Relaxed surfaces of In3Se4 (C2/m)

Miller indices refer to the conventional cell with roughly a = 20.3 Å, b = 4.0 Å, c = 9.7 Å, beta = 104.0°. A slab's termination, or an adsorbate's site, needn't be the most stable one. Unless it was free, the lattice is the bulk crystal's, which may come from another functional.

A (20-1) slab (24 In and 32 Se atoms), relaxed in r2SCAN+rVV10 with the first 26 atoms held:
56
Lattice="8.0179 0 0 2.0045 12.3037 0 0 0 29.5628" pbc="T T F"
Se 2.004 11.143 11.407
Se 6.013 11.143 11.407
In 4.009 1.814 11.719
In 8.018 1.814 11.719
Se 4.009 4.478 12.107
Se 8.018 4.478 12.107
Se 2.004 0.992 13.451
Se 6.013 0.992 13.451
Se 4.009 8.692 13.692
Se 8.018 8.692 13.692
In 2.004 10.413 13.921
In 6.013 10.413 13.921
In 2.004 6.34 14.781
In 6.013 6.34 14.781
In 2.004 2.266 15.642
In 6.013 2.266 15.642
Se 4.009 3.987 15.871
Se 8.018 3.987 15.871
Se 2.004 11.687 16.112
Se 6.013 11.687 16.112
Se 4.009 8.201 17.455
Se 8.018 8.201 17.455
In 4.009 10.865 17.844
In 8.018 10.865 17.844
Se 2.004 1.536 18.156
Se 6.013 1.536 18.156
Se 2.002 5.194 7.836
Se 6.008 5.187 7.829
Se 4.008 9.345 8.154
Se 8.019 9.345 8.154
In 2.004 7.645 8.375
In 6.014 7.639 8.368
In 0.009 0.042 8.519
Se 2.002 1.894 9.872
Se 6.016 1.888 9.871
In 1.995 4.608 10.32
In 6.023 4.597 10.315
In 4.027 9.28 10.944
In 8 9.279 10.944
Se 6.014 7.438 11.001
Se 2.004 7.461 11.006
In 3.991 3.4 18.619
In 8.035 3.4 18.618
Se 2.004 5.241 18.562
Se 6.014 5.218 18.557
In 1.995 8.082 19.248
In 6.023 8.071 19.242
Se 2.002 10.791 19.692
Se 6.016 10.786 19.69
In 6.005 0.334 21.044
In 2.004 5.04 21.195
In 6.014 5.034 21.188
Se 4.01 3.334 21.409
Se 8.017 3.334 21.409
Se 2.01 7.492 21.734
Se 6.015 7.485 21.727
